Relaxed structures from a DFT study of these cases:
- a layer of atomic F on the Al-terminated θ-CuAl2(001) surface; 9.6 F atoms/nm²
- subsurface interstitial F under the Al-terminated θ-CuAl2(001) surface
- inward diffusion of F at the Al-terminated θ-CuAl2(001) surface
- outward diffusion of F at the Al-terminated θ-CuAl2(001) surface
- the transition state for diffusion of F into the Al-terminated θ-CuAl2(001) surface

They can include metastable forms, forms that only their symmetry keeps from distorting, and reference structures, such as a clean host or a free molecule. Many lattices were held, and may come from another functional. Learned potentials proposed many of the starting structures, and made any amorphous part.

A slab (48 Al, 20 Cu and 7 F atoms), relaxed in rev-vdW-DF2 with the first 24 atoms held:
75
Lattice="8.5418 0 0 0 8.5418 0 0 0 25.7" pbc="T T F"
Al 2.135 0.783 5.5
Al 5.054 2.135 5.5
Al 7.758 2.135 5.5
Al 2.135 3.488 5.5
Al 6.406 5.054 5.5
Al 0.783 6.406 5.5
Al 3.488 6.406 5.5
Al 6.406 7.758 5.5
Cu 0 0 6.717
Cu 4.271 0 6.717
Cu 0 4.271 6.717
Cu 4.271 4.271 6.717
Al 6.406 0.783 7.934
Al 0.783 2.135 7.934
Al 3.488 2.135 7.934
Al 6.406 3.488 7.934
Al 2.135 5.054 7.934
Al 5.054 6.406 7.934
Al 7.758 6.406 7.934
Al 2.135 7.758 7.934
Cu 0 0 9.15
Cu 4.271 0 9.15
Cu 0 4.271 9.15
Cu 4.271 4.271 9.15
Al 2.133 0.781 10.31
Al 2.14 3.511 10.327
Al 0.759 6.406 10.325
Al 3.499 6.403 10.316
Al 5.039 2.142 10.388
Al 7.761 2.134 10.372
Al 6.399 5.019 10.379
Al 6.403 7.775 10.364
Cu 4.275 4.29 11.616
Cu 8.527 4.28 11.59
Cu 4.288 8.524 11.594
Cu 8.517 8.528 11.574
Al 6.403 0.772 12.824
Al 0.722 2.129 12.802
Al 3.544 2.146 12.825
Al 6.385 3.503 12.837
Al 2.127 4.606 12.839
Al 2.126 8.165 12.766
Al 5.063 6.411 12.88
Al 7.728 6.404 12.852
F 2.152 6.395 13.085
Cu 8.501 4.277 14.05
Cu 8.513 8.509 14.04
Cu 4.26 0.009 14.066
Cu 4.253 4.294 14.126
Al 2.082 0.984 15.116
Al 7.737 2.122 15.175
Al 5.066 2.164 15.26
Al 6.366 5.047 15.263
Al 0.75 6.393 15.349
Al 6.353 7.862 15.32
Al 2.106 3.745 15.473
Al 3.679 6.388 15.598
Cu 8.472 0.037 16.529
Cu 4.233 0.132 16.527
Cu 8.394 4.248 16.519
Cu 4.36 4.202 16.628
Al 7.575 6.417 17.407
Al 2.085 7.897 17.385
Al 0.59 2.156 17.617
Al 3.27 2.159 17.574
Al 6.339 0.756 17.885
Al 6.446 3.468 17.929
Al 3.43 5.244 18.58
F 2.193 6.61 18.678
F 6.123 8.334 19.413
F 6.349 4.391 19.486
F 2.759 4.121 19.65
F 4.565 6.216 19.592
Al 6.367 6.395 19.647
F 6.918 6.452 21.219

A slab (48 Al, 20 Cu and 7 F atoms), relaxed in rev-vdW-DF2 with the first 24 atoms held:
75
Lattice="8.5418 0 0 0 8.5418 0 0 0 25.7" pbc="T T F"
Al 2.135 0.783 5.5
Al 5.054 2.135 5.5
Al 7.758 2.135 5.5
Al 2.135 3.488 5.5
Al 6.406 5.054 5.5
Al 0.783 6.406 5.5
Al 3.488 6.406 5.5
Al 6.406 7.758 5.5
Cu 0 0 6.717
Cu 4.271 0 6.717
Cu 0 4.271 6.717
Cu 4.271 4.271 6.717
Al 6.406 0.783 7.934
Al 0.783 2.135 7.934
Al 3.488 2.135 7.934
Al 6.406 3.488 7.934
Al 2.135 5.054 7.934
Al 5.054 6.406 7.934
Al 7.758 6.406 7.934
Al 2.135 7.758 7.934
Cu 0 0 9.15
Cu 4.271 0 9.15
Cu 0 4.271 9.15
Cu 4.271 4.271 9.15
Al 2.133 0.782 10.337
Al 5.033 2.145 10.323
Al 7.759 2.134 10.299
Al 2.14 3.498 10.343
Al 6.401 5.034 10.39
Al 0.763 6.401 10.374
Al 3.504 6.4 10.368
Al 6.402 7.76 10.369
Cu 0.013 4.273 11.583
Cu 4.259 4.281 11.613
Cu 0 8.531 11.568
Cu 4.265 8.537 11.587
Al 0.423 2.13 12.748
Al 6.406 0.756 12.821
Al 3.883 2.146 12.801
Al 6.399 3.533 12.844
Al 2.138 5.081 12.839
Al 5.04 6.399 12.843
Al 7.764 6.396 12.83
Al 2.133 7.7 12.753
F 2.144 2.151 13.412
Cu 8.536 4.284 14.04
Cu 4.28 8.506 14.04
Cu 8.513 8.502 14.014
Cu 4.248 4.323 14.115
Al 2.116 0.484 15.203
Al 7.734 2.12 15.188
Al 6.382 5.083 15.243
Al 5.084 2.178 15.261
Al 0.804 6.421 15.26
Al 6.368 7.855 15.324
Al 3.578 6.439 15.474
Al 2.133 3.974 15.603
Cu 8.512 0.04 16.528
Cu 4.239 0.132 16.521
Cu 8.408 4.26 16.499
Cu 4.378 4.303 16.612
Al 7.608 6.423 17.361
Al 3.395 2.248 17.549
Al 0.63 2.209 17.584
Al 6.348 0.768 17.836
Al 2.093 8.406 17.772
Al 6.433 3.473 17.888
Al 3.35 5.409 18.496
F 2.223 6.865 18.726
F 6.356 4.397 19.446
F 6.145 8.337 19.357
F 2.567 4.306 19.511
F 4.57 6.232 19.54
Al 6.377 6.383 19.595
F 6.906 6.455 21.174

A slab (48 Al, 20 Cu and 7 F atoms), relaxed in rev-vdW-DF2 with the first 24 atoms held:
75
Lattice="8.5418 0 0 0 8.5418 0 0 0 25.7" pbc="T T F"
Al 2.135 0.783 5.5
Al 5.054 2.135 5.5
Al 7.758 2.135 5.5
Al 2.135 3.488 5.5
Al 6.406 5.054 5.5
Al 0.783 6.406 5.5
Al 3.488 6.406 5.5
Al 6.406 7.758 5.5
Cu 0 0 6.717
Cu 4.271 0 6.717
Cu 0 4.271 6.717
Cu 4.271 4.271 6.717
Al 6.406 0.783 7.934
Al 0.783 2.135 7.934
Al 3.488 2.135 7.934
Al 6.406 3.488 7.934
Al 2.135 5.054 7.934
Al 5.054 6.406 7.934
Al 7.758 6.406 7.934
Al 2.135 7.758 7.934
Cu 0 0 9.15
Cu 4.271 0 9.15
Cu 0 4.271 9.15
Cu 4.271 4.271 9.15
Al 7.767 2.128 10.345
Al 6.402 7.755 10.35
Al 2.131 0.753 10.369
Al 5.041 2.139 10.354
Al 2.138 3.49 10.356
Al 6.401 5.035 10.363
Al 0.77 6.403 10.362
Al 3.501 6.401 10.358
Cu 0.006 4.267 11.563
Cu 4.257 4.271 11.582
Cu 4.263 8.539 11.565
Cu 8.537 8.526 11.557
Al 6.401 0.774 12.726
Al 0.757 2.129 12.747
Al 6.39 3.486 12.735
Al 3.495 2.148 12.771
Al 2.132 5.055 12.799
Al 5.036 6.404 12.793
Al 7.714 6.398 12.758
Al 2.13 7.726 12.784
Cu 4.257 4.303 14.038
Cu 8.511 4.291 13.978
Cu 4.266 8.522 13.991
Cu 8.51 8.497 13.98
Al 2.097 0.917 15.005
Al 7.784 2.133 15.118
Al 5.054 2.16 15.155
Al 0.838 6.393 15.177
Al 2.118 3.63 15.291
Al 6.392 4.693 15.276
Al 3.487 6.401 15.326
Al 6.388 8.165 15.297
F 6.314 6.425 15.982
Cu 4.236 0.139 16.434
Cu 8.527 4.247 16.448
Cu 0.007 0.031 16.467
Cu 4.273 4.193 16.52
Al 2.15 7.955 17.349
Al 0.675 2.149 17.544
Al 3.326 2.143 17.512
Al 8.018 6.385 17.54
Al 6.396 0.798 17.804
Al 6.49 3.468 17.811
Al 3.455 5.24 18.499
F 2.232 6.632 18.617
F 6.22 8.335 19.303
F 6.374 4.398 19.358
F 4.669 6.268 19.352
Al 6.468 6.399 19.578
F 2.829 4.202 19.671
F 6.835 6.43 21.203

A slab (48 Al, 20 Cu and 7 F atoms), relaxed in rev-vdW-DF2 with the first 24 atoms held:
75
Lattice="8.5418 0 0 0 8.5418 0 0 0 25.7" pbc="T T F"
Al 2.135 0.783 5.5
Al 5.054 2.135 5.5
Al 7.758 2.135 5.5
Al 2.135 3.488 5.5
Al 6.406 5.054 5.5
Al 0.783 6.406 5.5
Al 3.488 6.406 5.5
Al 6.406 7.758 5.5
Cu 0 0 6.717
Cu 4.271 0 6.717
Cu 0 4.271 6.717
Cu 4.271 4.271 6.717
Al 6.406 0.783 7.934
Al 0.783 2.135 7.934
Al 3.488 2.135 7.934
Al 6.406 3.488 7.934
Al 2.135 5.054 7.934
Al 5.054 6.406 7.934
Al 7.758 6.406 7.934
Al 2.135 7.758 7.934
Cu 0 0 9.15
Cu 4.271 0 9.15
Cu 0 4.271 9.15
Cu 4.271 4.271 9.15
Al 7.75 2.134 10.332
Al 6.393 5.041 10.35
Al 3.496 6.411 10.342
Al 6.394 7.773 10.336
Al 2.13 0.773 10.353
Al 5.023 2.14 10.358
Al 2.13 3.489 10.356
Al 0.762 6.405 10.378
Cu 4.264 0.011 11.58
Cu 8.519 0.009 11.551
Cu 4.256 4.273 11.579
Cu 8.519 4.263 11.568
Al 2.124 5.115 12.737
Al 6.384 0.772 12.777
Al 0.777 2.139 12.761
Al 3.497 2.143 12.792
Al 6.386 3.48 12.789
Al 5.003 6.416 12.753
Al 7.702 6.416 12.757
Al 2.123 7.758 12.755
Cu 4.247 4.321 14.025
Cu 8.54 4.303 13.982
Cu 8.523 8.531 13.968
Cu 4.242 8.528 14.055
Al 2.098 0.86 15.035
Al 5.022 2.121 15.137
Al 7.743 2.128 15.087
Al 2.114 3.542 15.095
Al 6.393 4.963 15.193
Al 0.502 6.416 15.189
Al 6.369 7.856 15.2
Al 3.96 6.457 15.38
F 2.18 6.577 15.883
Cu 8.45 0.079 16.495
Cu 8.476 4.145 16.498
Cu 4.211 4.294 16.533
Al 7.482 6.399 17.289
Cu 4.17 2.021 17.493
Al 2.176 0.631 17.714
Al 6.16 0.632 17.786
Al 2.145 3.432 17.808
Al 6.211 3.544 17.828
Al 8.423 2.082 17.872
Al 3.491 5.981 18.181
F 2.54 7.514 18.479
F 2.261 4.893 18.98
F 6.226 4.395 19.439
F 6.052 8.257 19.361
F 4.515 6.24 19.616
Al 6.35 6.342 19.588
F 6.978 6.401 21.133

A slab (48 Al, 20 Cu and 7 F atoms), relaxed in rev-vdW-DF2 with the first 24 atoms held:
75
Lattice="8.5418 0 0 0 8.5418 0 0 0 25.7" pbc="T T F"
Al 2.135 0.783 5.5
Al 5.054 2.135 5.5
Al 7.758 2.135 5.5
Al 2.135 3.488 5.5
Al 6.406 5.054 5.5
Al 0.783 6.406 5.5
Al 3.488 6.406 5.5
Al 6.406 7.758 5.5
Cu 0 0 6.717
Cu 4.271 0 6.717
Cu 0 4.271 6.717
Cu 4.271 4.271 6.717
Al 6.406 0.783 7.934
Al 0.783 2.135 7.934
Al 3.488 2.135 7.934
Al 6.406 3.488 7.934
Al 2.135 5.054 7.934
Al 5.054 6.406 7.934
Al 7.758 6.406 7.934
Al 2.135 7.758 7.934
Cu 0 0 9.15
Cu 4.271 0 9.15
Cu 0 4.271 9.15
Cu 4.271 4.271 9.15
Al 2.129 0.777 10.346
Al 7.748 2.136 10.33
Al 2.121 3.506 10.346
Al 3.482 6.404 10.327
Al 6.392 7.756 10.342
Al 5.034 2.13 10.36
Al 6.393 5.037 10.358
Al 0.755 6.396 10.362
Cu 8.514 8.541 11.544
Cu 4.245 4.263 11.565
Cu 8.506 4.254 11.575
Cu 4.248 8.522 11.569
Al 6.373 0.776 12.769
Al 0.763 2.112 12.766
Al 3.468 2.105 12.758
Al 6.358 3.496 12.814
Al 2.091 5.098 12.757
Al 4.996 6.394 12.779
Al 7.708 6.39 12.801
Al 2.114 7.737 12.763
Cu 4.184 4.285 13.993
Cu 8.494 4.283 13.998
Cu 4.252 8.503 14.027
Cu 8.513 8.5 13.952
Al 2.043 3.365 15.021
Al 4.986 2.098 15.095
Al 7.698 2.088 15.061
Al 6.378 7.673 15.07
Al 2.117 0.589 15.187
Al 6.253 4.898 15.272
Al 0.809 6.391 15.268
Al 3.522 6.461 15.287
Cu 8.329 0.006 16.45
Cu 8.439 4.113 16.463
Cu 3.933 4.196 16.465
F 4.048 7.108 17.087
Cu 3.776 1.814 17.227
Al 7.511 6.311 17.269
Al 5.936 0.593 17.609
Al 5.911 3.433 17.746
Al 8.188 2.054 17.828
Al 1.952 3.386 17.827
Al 1.824 0.478 17.86
Al 3.161 5.926 18.174
F 2.108 7.364 18.668
F 2.094 4.734 19.102
F 5.785 8.185 19.14
F 5.995 4.31 19.328
F 4.315 6.148 19.51
Al 6.147 6.273 19.454
F 6.715 6.386 21.02

A slab (48 Al, 20 Cu and 7 F atoms), relaxed in rev-vdW-DF2 with the first 24 atoms held:
75
Lattice="8.5418 0 0 0 8.5418 0 0 0 25.7" pbc="T T F"
Al 2.135 0.783 5.5
Al 5.054 2.135 5.5
Al 7.758 2.135 5.5
Al 2.135 3.488 5.5
Al 6.406 5.054 5.5
Al 0.783 6.406 5.5
Al 3.488 6.406 5.5
Al 6.406 7.758 5.5
Cu 0 0 6.717
Cu 4.271 0 6.717
Cu 0 4.271 6.717
Cu 4.271 4.271 6.717
Al 6.406 0.783 7.934
Al 0.783 2.135 7.934
Al 3.488 2.135 7.934
Al 6.406 3.488 7.934
Al 2.135 5.054 7.934
Al 5.054 6.406 7.934
Al 7.758 6.406 7.934
Al 2.135 7.758 7.934
Cu 0 0 9.15
Cu 4.271 0 9.15
Cu 0 4.271 9.15
Cu 4.271 4.271 9.15
Al 2.132 0.764 10.347
Al 5.038 2.135 10.342
Al 7.762 2.13 10.338
Al 3.499 6.409 10.348
Al 2.132 3.494 10.352
Al 6.407 5.04 10.372
Al 0.765 6.402 10.372
Al 6.4 7.767 10.352
Cu 4.262 4.272 11.567
Cu 8.538 4.258 11.583
Cu 4.264 8.538 11.574
Cu 8.531 8.538 11.565
Al 6.396 0.751 12.755
Al 0.785 2.124 12.782
Al 3.496 2.122 12.775
Al 6.393 3.456 12.751
Al 2.127 5.1 12.765
Al 5.048 6.413 12.787
Al 7.727 6.406 12.805
Al 2.131 7.76 12.764
Cu 4.273 4.304 13.989
Cu 8.512 4.307 14.01
Cu 4.284 8.493 14.044
Cu 8.515 8.511 14.003
Al 2.165 0.714 15.101
Al 5.056 2.123 15.074
Al 7.829 2.125 15.131
Al 2.125 3.488 15.059
Al 0.814 6.415 15.234
Al 3.441 6.405 15.199
Al 6.394 4.7 15.295
Al 6.358 8.193 15.345
F 6.285 6.443 16.006
Cu 0.026 0.037 16.528
Cu 0.045 4.16 16.52
Cu 4.172 4.227 16.459
Cu 4.169 1.921 17.435
Al 8.022 6.361 17.57
Al 2.181 0.565 17.766
Al 2.208 3.401 17.815
Al 6.194 3.481 17.798
Al 6.256 0.692 17.891
Al 8.5 2.094 17.877
Al 3.413 6.017 18.003
F 2.463 7.481 18.598
F 2.359 4.86 18.975
F 4.622 6.315 19.283
F 6.202 4.371 19.374
F 6.201 8.26 19.409
Al 6.43 6.313 19.6
F 6.734 6.299 21.241

A slab (48 Al, 20 Cu and 7 F atoms), relaxed in rev-vdW-DF2 with the first 24 atoms held:
75
Lattice="8.5418 0 0 0 8.5418 0 0 0 25.7" pbc="T T F"
Al 2.135 0.783 5.5
Al 5.054 2.135 5.5
Al 7.758 2.135 5.5
Al 2.135 3.488 5.5
Al 6.406 5.054 5.5
Al 0.783 6.406 5.5
Al 3.488 6.406 5.5
Al 6.406 7.758 5.5
Cu 0 0 6.717
Cu 4.271 0 6.717
Cu 0 4.271 6.717
Cu 4.271 4.271 6.717
Al 6.406 0.783 7.934
Al 0.783 2.135 7.934
Al 3.488 2.135 7.934
Al 6.406 3.488 7.934
Al 2.135 5.054 7.934
Al 5.054 6.406 7.934
Al 7.758 6.406 7.934
Al 2.135 7.758 7.934
Cu 0 0 9.15
Cu 4.271 0 9.15
Cu 0 4.271 9.15
Cu 4.271 4.271 9.15
Al 2.137 0.78 10.33
Al 5.042 2.143 10.343
Al 7.758 2.133 10.34
Al 3.496 6.415 10.339
Al 6.4 7.768 10.34
Al 2.131 3.497 10.358
Al 6.407 5.042 10.358
Al 0.767 6.398 10.361
Cu 8.531 8.541 11.546
Cu 4.283 0.017 11.569
Cu 4.265 4.282 11.574
Cu 8.527 4.26 11.571
Al 2.151 7.758 12.726
Al 6.405 0.766 12.8
Al 0.796 2.134 12.772
Al 3.509 2.134 12.793
Al 6.394 3.474 12.817
Al 2.128 5.097 12.772
Al 5.065 6.426 12.779
Al 7.745 6.399 12.802
Cu 4.282 4.301 13.998
Cu 8.522 4.268 13.986
Cu 0.007 8.537 13.951
Cu 4.306 8.518 14.026
Al 2.192 0.749 15.033
Al 7.705 2.082 15.097
Al 2.129 3.527 15.092
Al 3.451 6.463 15.136
Al 4.958 2.151 15.182
Al 6.402 5.107 15.205
Al 0.766 6.382 15.176
Al 6.39 7.829 15.27
Cu 0.168 0.008 16.417
Cu 8.463 4.125 16.475
Cu 4.175 4.503 16.46
F 5.55 8.081 17.021
Al 7.846 6.379 17.407
Cu 4.067 2.363 17.564
Al 2.238 0.81 17.722
Al 8.351 2.005 17.8
Al 1.973 3.635 17.812
Al 6.207 3.706 17.757
Al 3.436 6.146 18.046
Al 5.917 0.931 18.137
F 2.648 7.723 18.507
F 2.19 5.122 18.927
F 6.27 4.466 19.403
F 4.599 6.343 19.388
F 6.096 8.364 19.523
Al 6.432 6.403 19.588
F 6.872 6.4 21.2
